Relaxed point defects in Ag3Cu3P2S8 (P1)

Each is one defect in a periodic cell, named by the atoms that it adds and removes. Nearby atoms may have rearranged, and its site needn't be the most stable one. Unless it was free, the lattice is the bulk crystal's, which may come from another functional.

One S vacancy (Ag12Cu12P8S31, charge -2), relaxed in r2SCAN:
63
Lattice="6.2533 -6.3033 7.7084 -6.1558 6.42 7.7004 -6.269 -6.31 7.7058" pbc="T T T"
S -0.848 -1.206 2.189
P -0.122 -0.097 3.781
Ag -0.247 -3.108 5.598
S -0.837 -0.711 5.581
Cu -3.149 -0.819 5.684
S 2.254 -3.578 5.832
S -3.882 -3.05 5.965
S -3.656 3.239 5.993
P 3.058 -4.221 7.62
Ag -0.014 -6.193 7.655
S 2.487 -6.207 7.747
S -3.841 -6.043 7.712
P -3.253 -4.04 7.672
S -3.816 0.289 7.67
P -3.056 2.239 7.71
S -1.216 -3.93 7.769
S 2.093 -3.068 9.116
S -4.02 -3.077 9.337
S -3.877 3.261 9.346
Cu -6.282 -3.166 9.499
Cu -3.153 -7.283 9.614
Cu -3.125 -0.885 9.566
Cu -6.106 3.016 9.595
S -0.87 -7.429 9.672
Cu 3.152 -7.316 9.67
Cu -0.146 -3.182 9.658
S -0.814 -0.997 9.825
S -7.14 -1.076 9.859
S -0.651 -4.587 11.336
S -6.908 -4.422 11.316
Ag 3.051 -4.123 11.293
Ag -3.028 1.824 11.269
S -6.904 1.833 11.351
S -4.286 -6.574 11.492
P -0.06 -6.635 11.514
S 2.109 -6.452 11.457
S -4.272 -0.408 11.534
P -6.346 -0.137 11.54
P -0.096 -0.072 11.509
Ag -3.122 -4.301 11.557
Cu -3.387 -7.84 13.068
S -0.866 -0.957 13.188
Ag 0.15 -3.469 13.345
S -7.144 -0.876 13.272
Ag -0.17 -9.194 13.427
Ag -6.278 -3.295 13.513
Cu -3.154 -0.909 13.503
Cu -9.436 -0.803 13.537
S -3.814 -3.092 13.747
S -1.514 -7.179 13.996
Ag -0.023 -5.73 15.411
Ag 0.033 0.001 15.394
S -1.188 -10.432 15.482
Ag -3.327 -6.481 15.505
P -3.21 -4.053 15.514
S -1.183 -3.477 15.496
S -7.319 -4.25 15.555
S -4.005 -2.927 17.094
Cu -6.271 -3.117 17.212
Cu -3.071 -7.792 17.867
S -6.793 -4.37 19.139
Ag -3.205 -4.17 19.15
S -4.234 -6.528 19.29

One Ag vacancy (Ag11Cu12P8S32, charge -1), relaxed in r2SCAN:
63
Lattice="6.2533 -6.3033 7.7084 -6.1558 6.42 7.7004 -6.269 -6.31 7.7058" pbc="T T T"
S -0.867 -1.115 2.134
P -0.113 -0.169 3.777
S -0.886 -0.926 5.539
Ag 0.085 -3.316 5.677
Cu -3.174 -0.888 5.801
S 2.561 -3.157 5.996
S -3.75 -3.145 5.97
S -3.689 3.239 5.967
Ag -0.02 -6.288 7.692
S 2.468 -6.111 7.704
S -3.92 -6.049 7.701
P -3.176 -4.139 7.7
P 3.18 -4.139 7.718
S -3.712 0.294 7.708
P -3.099 2.294 7.702
S -1.121 -3.991 7.794
S -3.969 -3.108 9.342
S 2.321 -3.122 9.338
S -3.908 3.281 9.345
Cu -6.243 -3.239 9.529
Cu 3.109 -7.283 9.607
Cu -3.213 -7.239 9.553
Cu 0.049 -3.211 9.589
Cu -3.119 -0.952 9.593
Cu -6.171 3.206 9.6
S -7.095 -1.132 9.837
S -0.822 -1.088 9.819
S -0.91 -7.439 9.851
S -6.859 1.865 11.341
S -6.9 -4.494 11.377
S -0.647 -4.475 11.382
Ag -3.198 -4.427 11.439
S -4.289 -6.727 11.542
S 1.98 -6.697 11.535
P -0.102 -6.448 11.497
Ag 3.087 -4.396 11.46
S -4.226 -0.338 11.526
P -6.31 -0.105 11.48
P -0.07 -0.094 11.501
Ag -3.123 1.968 11.454
S -0.908 -7.255 13.211
S -7.143 -0.872 13.198
S -0.811 -0.785 13.248
Ag -6.141 -3.237 13.393
Ag 0.085 -3.147 13.399
Ag 0.018 -9.643 13.491
Cu -3.189 -7.187 13.506
Cu -9.433 -0.773 13.525
Cu -3.084 -0.793 13.478
S -3.672 -3.073 13.672
Ag 0.038 -6.263 15.404
Ag -6.208 -6.235 15.405
S -3.702 -6.017 15.416
P -3.087 -4.021 15.408
S -1.07 -10.574 15.534
S -7.321 -3.92 15.505
S -1.041 -3.938 15.51
S -3.912 -3.038 17.047
Cu -3.132 -7.254 17.307
Cu -6.177 -3.125 17.302
S -6.851 -4.418 19.058
S -4.245 -6.652 19.222
Ag -3.152 -4.352 19.165

One P vacancy (Ag12Cu12P7S32, charge -5), relaxed in r2SCAN:
63
Lattice="6.2533 -6.3033 7.7084 -6.1558 6.42 7.7004 -6.269 -6.31 7.7058" pbc="T T T"
S -0.88 -1.115 2.254
P -0.033 -0.136 3.912
S -3.761 -3.012 5.424
S -0.86 -0.951 5.588
Cu -3.193 -0.885 5.819
Ag 0.227 -3.371 5.927
S -3.735 3.05 5.937
S 2.684 -3.168 5.963
Ag -5.535 -1.406 7.329
Ag -3.544 -4.399 7.503
P -3.09 2.251 7.715
Ag -6.192 -6.157 7.766
S 2.468 -6.053 7.825
P 3.116 -4.049 7.772
Ag -0.067 0.076 7.805
S -3.56 0.264 7.795
Ag -0.081 -5.912 7.872
S -1.115 -3.705 7.888
S -4.325 -2.677 9.16
S 2.323 -2.967 9.399
S -3.957 3.15 9.389
Cu 0.13 -3.262 9.648
Cu -6.231 3.185 9.611
Cu 3.088 -7.261 9.726
Cu -3.147 -7.405 9.824
S -0.888 -7.393 9.922
Cu -3.133 -0.922 9.86
Cu -6.306 -3.051 10.007
S -0.858 -1.128 9.96
S -7.21 -0.943 10.035
Ag -3.047 1.738 11.214
S -0.829 -4.419 11.404
Ag 3.111 -4.344 11.352
S 1.916 -6.5 11.549
S -6.791 1.979 11.501
S -4.243 -6.546 11.609
P -0.16 -6.316 11.565
S -6.934 -4.475 11.552
P -0.084 -0.076 11.558
P -6.373 -0.011 11.647
S -4.292 -0.306 11.766
S -0.935 -7.161 13.265
S -0.894 -0.829 13.291
S -7.146 -0.766 13.395
Ag 0.012 -3.264 13.482
Ag -6.047 -3.086 13.458
Cu -9.395 -1.019 13.513
Cu -3.217 -7.181 13.559
S -3.569 -3.153 13.626
Ag 0.25 -10.115 13.678
Cu -3.175 -0.876 13.691
S -3.802 -5.98 15.441
P -3.075 -4.004 15.406
S -7.298 -3.817 15.548
S -10.012 -0.312 15.517
S -1.05 -4.126 15.596
S -1.147 -10.258 15.762
S -3.91 -2.99 17.016
Cu -3.186 -6.99 17.386
Cu -6.168 -3.069 17.383
Ag -3.077 -4.416 18.99
S -6.851 -4.388 19.146
S -4.276 -6.66 19.339

One P vacancy (Ag12Cu12P7S32, charge -4, atomic moments summing to 0.8 μB), loosely relaxed in r2SCAN:
63
Lattice="6.2533 -6.3033 7.7084 -6.1558 6.42 7.7004 -6.269 -6.31 7.7058" pbc="T T T"
S -0.874 -1.128 2.244
P -0.036 -0.14 3.898
S -3.804 -2.897 5.414
S -0.877 -0.938 5.574
Cu -3.211 -0.769 5.776
Ag 0.226 -3.355 5.895
S 2.677 -3.147 5.989
S -3.74 3.206 6.041
Ag -3.508 -4.394 7.234
Ag -5.622 -1.247 7.373
Ag -6.222 -6.241 7.657
S 2.463 -6.078 7.796
P 3.122 -4.086 7.774
Ag -0.05 0.071 7.781
S -3.572 0.303 7.777
P -3.076 2.286 7.761
Ag -0.084 -5.92 7.862
S -1.117 -3.713 7.854
S -4.331 -2.708 9.008
S 2.326 -3.035 9.408
S -3.938 3.13 9.462
Cu -6.224 3.177 9.607
Cu 3.095 -7.279 9.691
Cu 0.112 -3.339 9.65
Cu -3.122 -0.985 9.789
Cu -3.153 -7.494 9.888
S -0.875 -7.409 9.913
Cu -6.266 -3.104 9.934
S -0.84 -1.144 9.939
S -7.201 -1 10.03
S -0.854 -4.432 11.409
Ag -3.091 1.786 11.427
S 1.923 -6.443 11.494
P -0.159 -6.322 11.546
S -6.915 -4.472 11.528
Ag 3.124 -4.261 11.527
P -0.08 -0.095 11.547
S -6.777 1.941 11.495
S -4.246 -6.526 11.628
P -6.363 -0.052 11.633
S -4.279 -0.381 11.691
S -0.954 -7.189 13.232
S -0.904 -0.872 13.266
S -7.119 -0.793 13.396
Ag 0.021 -3.306 13.488
Ag -6.041 -3.136 13.469
Ag 0.147 -9.941 13.611
Cu -3.228 -7.153 13.577
Cu -3.186 -0.884 13.648
Cu -9.394 -0.824 13.644
S -3.569 -3.173 13.671
P -3.056 -4.031 15.442
S -3.791 -6 15.481
S -1.027 -4.171 15.609
S -7.289 -3.825 15.567
S -1.133 -10.313 15.738
S -10.005 -0.17 15.667
S -3.883 -3.017 17.061
Cu -3.192 -7.102 17.397
Cu -6.139 -3.076 17.385
S -6.857 -4.416 19.125
Ag -3.052 -4.401 19.075
S -4.269 -6.659 19.351

One interstitial S atom (Ag12Cu12P8S33, charge -2), relaxed in r2SCAN:
65
Lattice="6.2533 -6.3033 7.7084 -6.1558 6.42 7.7004 -6.269 -6.31 7.7058" pbc="T T T"
S -0.909 -1.186 2.161
P -0.167 -0.168 3.802
Ag -0.012 -3.261 5.509
S -0.978 -0.905 5.515
Cu -3.256 -0.817 5.717
S -3.746 -3.14 5.899
S -3.801 3.299 6.023
S 2.437 -3.068 6.062
P -3.163 -4.035 7.646
S 2.543 -6.064 7.704
S -3.769 -6.03 7.689
P 3.111 -4.073 7.742
S -1.118 -3.848 7.724
S -3.877 0.298 7.667
P -3.174 2.305 7.741
Ag 0.064 -6.108 7.751
Ag -6.201 0.788 7.818
Ag -6.28 -6.203 7.865
Ag 0.796 -0.782 8.385
S -3.958 -3.08 9.308
S 2.325 -3.163 9.449
S -3.973 3.297 9.394
Cu -6.212 3.043 9.534
Cu 3.055 -7.456 9.551
Cu -3.243 -7.237 9.598
Cu -6.147 -3.383 9.613
Cu 0.06 -3.206 9.556
Cu -3.252 -0.874 9.551
S -0.939 -7.451 9.654
S -7.02 -1.329 10.14
S -0.996 -1.155 10.066
S -0.707 -4.542 11.245
S -6.941 1.798 11.297
S 1.936 -6.739 11.413
P -0.168 -6.533 11.362
S -6.982 -4.51 11.377
Ag -3.276 -4.444 11.423
S -4.359 -6.747 11.528
Ag -3.122 2.114 11.53
S -4.207 -0.203 11.553
P -6.301 -0.144 11.604
P -0.091 -0.029 11.57
Ag 3.02 -4.478 11.723
S -1.045 -7.256 12.993
Ag 0.008 -3.473 13.319
S -0.75 -0.767 13.328
Ag 0.049 -9.491 13.352
Ag -6.127 -3.147 13.355
S -7.085 -0.787 13.395
S -3.592 -2.92 13.462
Cu -9.384 -0.807 13.513
Cu -3.031 -0.715 13.467
Cu -3.528 -7.146 14.004
S -4.965 -5.346 14.549
P -3.261 -4.179 15.2
S -7.459 -4.145 15.44
S -1.235 -3.194 15.408
S -1.118 -10.185 15.476
S -2.32 -6.09 15.688
S -4.071 -3.088 16.874
Cu -6.312 -3.157 17.109
Cu -3.045 -7.307 17.467
Ag -3.194 -4.377 18.836
S -6.866 -4.375 19.02
S -4.256 -6.628 19.268

One interstitial S atom (Ag12Cu12P8S33, charge -1, atomic moments summing to 0.8 μB), loosely relaxed in r2SCAN:
65
Lattice="6.2533 -6.3033 7.7084 -6.1558 6.42 7.7004 -6.269 -6.31 7.7058" pbc="T T T"
S -0.901 -1.191 2.13
P -0.178 -0.166 3.778
S -0.984 -0.886 5.495
Ag 0.028 -3.196 5.612
Cu -3.257 -0.825 5.726
S -3.75 -3.134 5.917
S 2.482 -3.053 6.032
S -3.755 3.278 6.001
S -3.781 -6.027 7.703
S 2.526 -6.039 7.702
P 3.115 -4.052 7.732
P -3.158 -4.037 7.661
S -1.11 -3.918 7.736
S -3.899 0.283 7.66
P -3.193 2.274 7.726
Ag -6.286 -6.225 7.82
Ag 0.043 -6.202 7.75
Ag 0.8 -0.719 8.392
S -3.954 -3.075 9.32
S 2.31 -3.149 9.432
S -4 3.267 9.361
Cu 3.059 -7.438 9.535
Cu 0.047 -3.164 9.534
Cu -3.254 -0.875 9.548
Cu -3.245 -7.292 9.574
Cu -6.164 -3.312 9.608
Cu -6.253 2.974 9.558
S -0.95 -7.481 9.703
S -0.986 -1.132 10.047
S -6.998 -1.235 10.068
S -0.703 -4.522 11.226
S -6.966 -4.499 11.347
S 1.939 -6.745 11.412
P -0.154 -6.501 11.363
S -6.918 1.829 11.392
S -4.345 -6.73 11.488
Ag -3.267 -4.38 11.464
Ag -3.114 2.105 11.514
Ag 3.037 -4.471 11.648
S -4.2 -0.204 11.551
P -6.286 -0.123 11.607
P -0.078 -0.041 11.581
S -0.966 -7.187 13.063
Ag 0.077 -3.433 13.279
S -0.765 -0.799 13.324
Ag 0.036 -9.474 13.367
S -7.081 -0.847 13.362
Ag -6.155 -3.221 13.456
S -3.624 -2.857 13.506
Cu -3.036 -0.666 13.465
Cu -9.381 -0.81 13.551
Cu -3.504 -7.012 13.755
S -4.941 -5.341 14.488
P -3.253 -4.137 15.203
S -1.195 -3.337 15.382
S -1.114 -10.205 15.483
Ag -0.051 -5.688 15.5
S -7.469 -4.177 15.514
S -2.499 -6.175 15.658
S -4.055 -3.115 16.898
Cu -6.296 -3.174 17.161
Cu -3.073 -7.329 17.519
Ag -3.18 -4.332 18.931
S -6.858 -4.386 19.064
S -4.243 -6.604 19.307

One interstitial Ag atom (Ag13Cu12P8S32, charge +1), loosely relaxed in r2SCAN:
65
Lattice="6.2533 -6.3033 7.7084 -6.1558 6.42 7.7004 -6.269 -6.31 7.7058" pbc="T T T"
S -0.941 -1.186 2.024
P -0.182 -0.242 3.677
S -0.977 -1.047 5.396
Ag 0.089 -3.385 5.687
Cu -3.228 -0.883 5.764
S -3.783 -3.138 5.924
S 2.522 -3.11 6.014
S -3.696 3.227 5.978
Ag 0.082 -0.126 7.545
Ag -0.053 -6.248 7.672
S -3.794 -6.068 7.693
S 2.458 -6.049 7.717
P -3.183 -4.06 7.655
P 3.102 -4.067 7.748
S -3.736 0.261 7.684
P -3.101 2.242 7.691
S -1.14 -3.95 7.789
S -4.011 -3.076 9.291
S -3.87 3.232 9.345
S 2.283 -3.116 9.398
Cu -3.131 -7.327 9.502
Cu 3.022 -7.294 9.594
Cu -6.268 -3.249 9.649
Cu 0.024 -3.195 9.606
Cu -3.114 -0.933 9.572
Cu -6.117 3.163 9.555
S -0.862 -7.472 9.81
S -7.093 -1.122 9.822
S -0.841 -1.091 9.81
Ag -3.083 -4.817 10.845
S -6.825 1.894 11.308
S -6.854 -4.537 11.431
S -0.684 -4.483 11.363
P -6.316 -0.077 11.441
P -0.058 -0.071 11.445
S -4.349 -6.942 11.465
S 1.967 -6.639 11.519
P -0.105 -6.449 11.469
Ag 3.135 -4.351 11.521
S -4.245 -0.384 11.5
Ag -3.149 1.921 11.512
Ag -4.873 -4.877 13.069
S -0.946 -7.245 13.167
S -0.868 -0.866 13.163
S -7.24 -0.757 13.152
Ag 0.002 -9.619 13.411
Ag 0.073 -3.228 13.39
Cu -3.094 -0.546 13.429
Cu -3.233 -7.126 13.54
Cu -9.518 -0.815 13.502
S -3.573 -2.935 13.842
Ag -6.006 -2.545 14.188
Ag 0.081 0.133 15.314
Ag 0.028 -6.341 15.355
S -1.124 -10.303 15.542
S -3.694 -5.998 15.491
S -7.315 -4.134 15.526
P -3.033 -3.984 15.541
S -0.999 -3.998 15.529
Cu -6.169 -3.162 17.247
S -3.886 -3.069 17.19
Cu -3.122 -7.29 17.335
S -6.881 -4.418 19.049
S -4.259 -6.642 19.214
Ag -3.088 -4.385 19.235

One interstitial P atom (Ag12Cu12P9S32, charge +3), loosely relaxed in r2SCAN:
65
Lattice="6.2533 -6.3033 7.7084 -6.1558 6.42 7.7004 -6.269 -6.31 7.7058" pbc="T T T"
S -0.876 -1.155 2.127
P -0.085 -0.176 3.767
S -0.893 -0.907 5.504
Ag 0.055 -3.229 5.759
Cu -3.16 -0.852 5.761
S -3.642 3.268 5.929
S 2.504 -3.115 6.007
S -3.774 -3.086 6.088
S -3.621 0.387 7.628
Ag 0.024 -6.283 7.74
S -3.781 -6.086 7.678
S 2.496 -6.085 7.722
P -3.122 -4.131 7.73
P 3.071 -4.092 7.726
P -3.007 2.394 7.682
S -1.1 -3.997 7.847
Ag 0.022 0.033 7.752
P -5.619 -1.41 8.63
S -3.874 3.285 9.335
S 2.285 -3.122 9.388
Cu -3.17 -7.296 9.528
Cu -3.454 -0.997 9.535
Cu 3.095 -7.291 9.605
Cu -6.202 -3.391 9.6
S -3.88 -3.325 9.574
Cu 0.013 -3.175 9.639
Cu -6.13 3.167 9.656
S -0.883 -7.472 9.766
S -0.953 -1.105 9.843
S -7.134 -1.141 10.037
P -0.109 -6.49 11.407
S -6.933 -4.508 11.404
S -0.628 -4.502 11.388
Ag 3.051 -4.452 11.444
S -6.862 1.927 11.432
S -4.29 -6.754 11.478
S 1.968 -6.742 11.514
P -0.085 -0.094 11.458
Ag -3.115 2.072 11.484
S -4.197 -0.239 11.632
P -6.236 0.028 11.713
Ag -3.087 -4.595 11.852
S -0.979 -7.384 13.046
S -0.822 -0.888 13.199
Ag 0.078 -9.737 13.348
S -7.115 -0.849 13.308
Ag -6.108 -3.223 13.372
Ag 0.124 -3.239 13.441
Cu -3.218 -7.146 13.47
Cu -9.425 -0.803 13.46
Cu -3.067 -0.813 13.546
S -3.67 -3.041 13.756
Ag 0.152 -5.906 14.673
S -3.729 -6.016 15.387
Ag 0.094 0.098 15.396
S -1.139 -10.342 15.481
P -3.092 -4.024 15.472
S -7.247 -3.906 15.488
S -1.033 -3.941 15.596
S -3.871 -3.059 17.127
Cu -3.262 -7.251 17.223
Cu -6.129 -3.146 17.297
S -6.89 -4.441 19.019
S -4.262 -6.619 19.192
Ag -3.149 -4.324 19.275

One interstitial P atom (Ag12Cu12P9S32, charge +1), loosely relaxed in r2SCAN:
65
Lattice="6.2533 -6.3033 7.7084 -6.1558 6.42 7.7004 -6.269 -6.31 7.7058" pbc="T T T"
S -0.888 -1.209 2.16
P -0.105 -0.193 3.779
S -0.914 -0.974 5.489
Ag -0.001 -3.326 5.802
Cu -3.184 -0.897 5.814
S -3.7 -3.173 6.02
S 2.464 -3.139 5.994
S -3.724 3.224 5.988
S -3.773 -6.165 7.739
P -3.143 -4.186 7.736
P 3.074 -4.054 7.737
S -3.764 0.326 7.669
P -3.111 2.32 7.728
S 2.502 -6.059 7.777
S -1.089 -4.338 7.801
Ag -6.225 -6.082 8.023
S -0.96 -1.213 8.762
S -3.969 -3.166 9.345
S 2.228 -3.089 9.39
S -3.911 3.234 9.405
Cu -3.081 -0.759 9.547
Cu -3.167 -7.348 9.645
Cu 3.082 -7.314 9.639
Cu -6.219 -3.275 9.638
Cu -0.097 -3.221 9.561
Cu -6.155 3.107 9.627
S -0.882 -7.558 9.919
S -7.095 -1.134 9.87
P -1.224 -1.545 10.768
S -0.665 -4.55 11.384
S -6.961 -4.538 11.371
S -6.837 1.852 11.405
S -4.289 -6.71 11.547
P -0.08 -6.524 11.52
Ag -3.234 -4.396 11.487
Ag 3.035 -4.388 11.483
S -4.22 -0.403 11.543
P -6.315 -0.114 11.501
Ag -3.149 1.905 11.53
S 1.995 -6.717 11.563
P 0.021 -0.082 11.827
S -0.903 -7.265 13.243
S -7.088 -0.948 13.205
Ag -6.066 -3.312 13.329
Ag 0.097 -9.632 13.379
Ag 0.047 -3.161 13.354
Cu -3.187 -7.211 13.506
Cu -9.343 -0.868 13.533
Cu -3.068 -0.774 13.582
S -0.761 -0.738 13.62
S -3.633 -3.052 13.71
Ag -6.057 -5.819 14.972
Ag -0.015 -6.295 15.443
S -3.65 -6.022 15.427
P -3.043 -4.024 15.436
Ag -6.095 -0.19 15.429
S -1.163 -10.153 15.509
S -1.007 -3.951 15.522
S -7.343 -3.759 15.514
S -3.88 -3.061 17.083
Cu -3.143 -7.256 17.331
Cu -6.117 -3.255 17.368
S -6.889 -4.5 19.097
Ag -3.114 -4.333 19.202
S -4.2 -6.635 19.314

One interstitial P atom (Ag12Cu12P9S32, charge +2, atomic moments summing to 0.7 μB), loosely relaxed in r2SCAN:
65
Lattice="6.2533 -6.3033 7.7084 -6.1558 6.42 7.7004 -6.269 -6.31 7.7058" pbc="T T T"
S -0.874 -1.171 2.145
P -0.084 -0.182 3.781
S -0.883 -0.908 5.519
Ag 0.066 -3.242 5.743
Cu -3.155 -0.857 5.737
S -3.635 3.289 5.939
S 2.517 -3.13 6.002
S -3.777 -3.086 6.086
S -3.597 0.389 7.613
S -3.774 -6.101 7.68
S 2.483 -6.105 7.714
P -3.13 -4.136 7.734
P 3.076 -4.116 7.721
P -3 2.384 7.673
Ag 0.018 -6.253 7.779
S -1.106 -3.976 7.831
Ag 0.04 0.039 7.77
P -5.749 -1.359 8.641
S -3.868 3.28 9.33
S 2.281 -3.131 9.373
Cu -3.167 -7.294 9.545
Cu -3.554 -0.99 9.538
Cu 3.104 -7.312 9.589
Cu -6.168 -3.392 9.595
S -3.87 -3.34 9.556
Cu 0.01 -3.162 9.625
Cu -6.117 3.153 9.663
S -0.882 -7.479 9.775
S -0.948 -1.093 9.855
S -7.206 -1.162 10.078
P -0.1 -6.49 11.406
S -6.933 -4.516 11.393
S -0.616 -4.503 11.373
S -6.884 1.918 11.422
S -4.289 -6.764 11.49
S 1.979 -6.735 11.493
Ag 3.042 -4.429 11.47
P -0.077 -0.092 11.456
Ag -3.101 2.063 11.47
S -4.214 -0.242 11.632
P -6.255 0.022 11.734
Ag -3.087 -4.582 11.805
S -0.957 -7.351 13.063
S -0.822 -0.883 13.202
Ag 0.058 -9.704 13.398
Ag -6.111 -3.226 13.354
Ag 0.134 -3.223 13.405
Cu -9.409 -0.765 13.443
S -7.11 -0.836 13.35
Cu -3.198 -7.157 13.466
Cu -3.067 -0.822 13.532
S -3.669 -3.055 13.743
Ag 0.2 -5.842 14.674
S -3.707 -6.024 15.38
Ag 0.103 0.067 15.4
S -1.143 -10.388 15.497
P -3.087 -4.032 15.463
S -7.237 -3.898 15.484
S -1.03 -3.905 15.578
S -3.87 -3.072 17.117
Cu -3.237 -7.269 17.214
Cu -6.124 -3.155 17.297
S -6.869 -4.433 19.043
S -4.258 -6.636 19.184
Ag -3.178 -4.334 19.298

S in place of one Ag atom (Ag11Cu12P8S33, charge +1), loosely relaxed in r2SCAN:
64
Lattice="6.2533 -6.3033 7.7084 -6.1558 6.42 7.7004 -6.269 -6.31 7.7058" pbc="T T T"
S -0.926 -1.179 2.22
P -0.13 -0.13 3.807
S -0.92 -0.891 5.554
Ag 0.031 -3.261 5.692
Cu -3.197 -0.834 5.784
S -3.757 -3.133 5.945
S -3.735 3.132 5.947
S 2.488 -3.098 5.977
S -3.55 -6.239 7.694
S 2.397 -6.048 7.707
P -3.13 -3.966 7.696
P 3.075 -4.044 7.715
S -3.743 0.267 7.708
P -3.122 2.262 7.713
S -1.106 -3.999 7.811
S -3.997 -3.106 9.354
S 2.261 -3.057 9.357
S -3.951 3.179 9.391
Cu -6.276 -3.18 9.484
Cu 3.114 -7.185 9.573
Cu 0.008 -3.157 9.599
Cu -3.127 -0.902 9.587
Cu -3.17 -7.446 9.695
Cu -6.216 3.175 9.655
S -7.119 -1.097 9.827
S -0.844 -1.047 9.789
S -0.894 -7.473 9.851
S -6.924 -4.474 11.328
S -0.673 -4.472 11.35
Ag 3.079 -4.435 11.372
S -6.882 1.858 11.401
S -4.311 -6.664 11.535
S 1.954 -6.71 11.526
P -0.125 -6.437 11.496
Ag -3.207 -4.372 11.499
S -4.243 -0.357 11.518
P -6.324 -0.109 11.478
P -0.085 -0.066 11.471
Ag -3.117 1.934 11.534
S -0.901 -0.895 13.136
S -0.932 -7.236 13.205
S -7.101 -0.936 13.201
Ag -6.114 -3.349 13.375
Ag 0.053 -3.228 13.398
Cu -9.359 -0.986 13.386
Cu -3.21 -7.152 13.488
Cu -3.117 -0.701 13.503
Ag 0.007 -9.596 13.554
S -3.684 -3.031 13.692
Ag -0.003 -6.242 15.39
Ag -6.23 -6.115 15.396
S -3.721 -5.988 15.405
P -3.099 -3.995 15.415
S -11.633 -0.078 15.374
Ag -6.221 0.078 15.388
S -1.186 -10.491 15.538
S -1.056 -3.915 15.531
S -7.357 -3.836 15.511
S -3.92 -2.995 17.042
Cu -3.149 -7.206 17.303
Cu -6.162 -3.178 17.337
S -6.861 -4.397 19.116
Ag -3.157 -4.341 19.081
S -4.264 -6.611 19.221

S in place of one Cu atom (Ag12Cu11P8S33, charge +1), loosely relaxed in r2SCAN:
64
Lattice="6.2533 -6.3033 7.7084 -6.1558 6.42 7.7004 -6.269 -6.31 7.7058" pbc="T T T"
S -0.948 -1.175 2.199
P -0.123 -0.157 3.827
S -0.925 -0.951 5.535
Ag 0.041 -3.346 5.646
Cu -3.201 -0.88 5.809
S 2.49 -3.166 5.947
S -3.75 -3.139 5.938
S -3.66 3.22 5.941
S -3.753 -6.068 7.702
P -3.155 -4.061 7.682
P 3.065 -4.008 7.725
Ag -0.005 0.039 7.698
S -3.727 0.302 7.696
P -3.096 2.29 7.694
S -1.112 -3.975 7.79
S 2.422 -5.962 7.865
Ag -6.177 -6.078 8.122
S -3.991 -3.061 9.306
S 2.249 -3.011 9.347
S -3.926 3.286 9.322
Cu -3.166 -7.283 9.605
Cu -6.248 -3.237 9.589
Cu 0.003 -3.134 9.577
Cu -3.227 -0.851 9.617
Cu -6.175 3.17 9.594
Cu 3.033 -7.253 9.667
S -0.88 -7.439 9.808
S -7.134 -1.111 9.778
S -0.924 -1.086 9.908
Ag -3.204 -4.51 11.244
S -0.681 -4.463 11.319
S -6.917 1.877 11.317
S -6.91 -4.485 11.393
Ag 3.08 -4.38 11.382
P -6.348 -0.088 11.403
P 0.007 -0.028 11.402
Ag -3.22 1.867 11.355
S -4.32 -6.749 11.539
P -0.132 -6.438 11.463
S 1.948 -6.661 11.571
S -4.34 -0.372 11.55
S -7.184 -0.871 13.136
S -0.966 -7.208 13.177
Ag 0.051 -9.53 13.37
Ag 0.194 -3.573 13.441
Ag -6.15 -3.158 13.413
S -0.396 -0.919 13.404
Cu -3.246 -7.233 13.517
Cu -9.426 -0.817 13.496
S -3.693 -3.306 13.58
S -2.299 -1.036 13.828
Ag -6.187 0.145 15.243
Ag 0.032 -6.25 15.355
S -3.77 -6.079 15.423
P -3.127 -4.098 15.388
S -1.154 -10.233 15.473
S -1.09 -3.962 15.529
S -7.318 -3.945 15.512
S -3.968 -3.021 16.972
Cu -3.13 -7.202 17.308
Cu -6.216 -3.144 17.328
S -6.936 -4.426 19.11
Ag -3.175 -4.26 19.077
S -4.211 -6.585 19.212

S in place of one P atom (Ag12Cu12P7S33, charge +1), relaxed in r2SCAN:
64
Lattice="6.2533 -6.3033 7.7084 -6.1558 6.42 7.7004 -6.269 -6.31 7.7058" pbc="T T T"
Ag 0.002 -0.011 0.022
S -0.888 -1.164 2.148
P -0.101 -0.149 3.789
S -0.911 -0.928 5.51
Ag 0.055 -3.291 5.685
Cu -3.186 -0.878 5.798
S -3.743 -3.149 5.965
S 2.514 -3.127 5.978
S -3.672 3.221 5.979
Ag 0.007 -6.31 7.719
S -3.76 -6.093 7.711
S 2.503 -6.088 7.719
P -3.152 -4.094 7.697
P 3.116 -4.088 7.701
Ag 0.047 0.038 7.705
S -3.714 0.277 7.71
P -3.09 2.271 7.708
S -1.102 -4.006 7.796
S -3.976 -3.123 9.348
S 2.3 -3.101 9.334
S -3.919 3.279 9.335
Cu -3.171 -7.29 9.609
Cu 3.082 -7.296 9.62
Cu -6.234 -3.219 9.587
Cu 0.005 -3.156 9.577
Cu -3.135 -0.97 9.595
Cu -6.171 3.154 9.595
S -7.057 -1.1 9.834
S -0.902 -1.121 9.815
S -0.888 -7.458 9.858
S -6.923 -4.492 11.359
S -0.647 -4.481 11.364
Ag -3.181 -4.435 11.445
Ag 3.063 -4.394 11.449
S -6.873 1.88 11.361
S -4.291 -6.715 11.535
S 1.981 -6.696 11.543
P -0.094 -6.445 11.504
S -4.22 -0.324 11.529
P -6.306 -0.075 11.486
S -0.107 -0.044 11.501
Ag -3.25 2.031 11.454
S -0.914 -7.232 13.218
S -7.073 -0.884 13.217
S -0.913 -0.849 13.207
Ag 0.048 -9.592 13.356
Ag -6.157 -3.279 13.401
Ag 0.112 -3.204 13.396
Cu -3.193 -7.174 13.501
Cu -9.323 -0.778 13.47
Cu -3.157 -0.844 13.519
S -3.694 -3.095 13.67
Ag 0.044 -6.227 15.387
S -3.716 -6.023 15.413
P -3.103 -4.028 15.419
S -1.104 -10.309 15.487
S -7.314 -3.949 15.523
S -1.059 -3.922 15.501
S -3.932 -3.039 17.058
Cu -3.064 -7.212 17.329
Cu -6.202 -3.156 17.365
S -6.98 -4.411 19.069
Ag -3.173 -4.375 19.139
S -4.037 -6.718 19.242
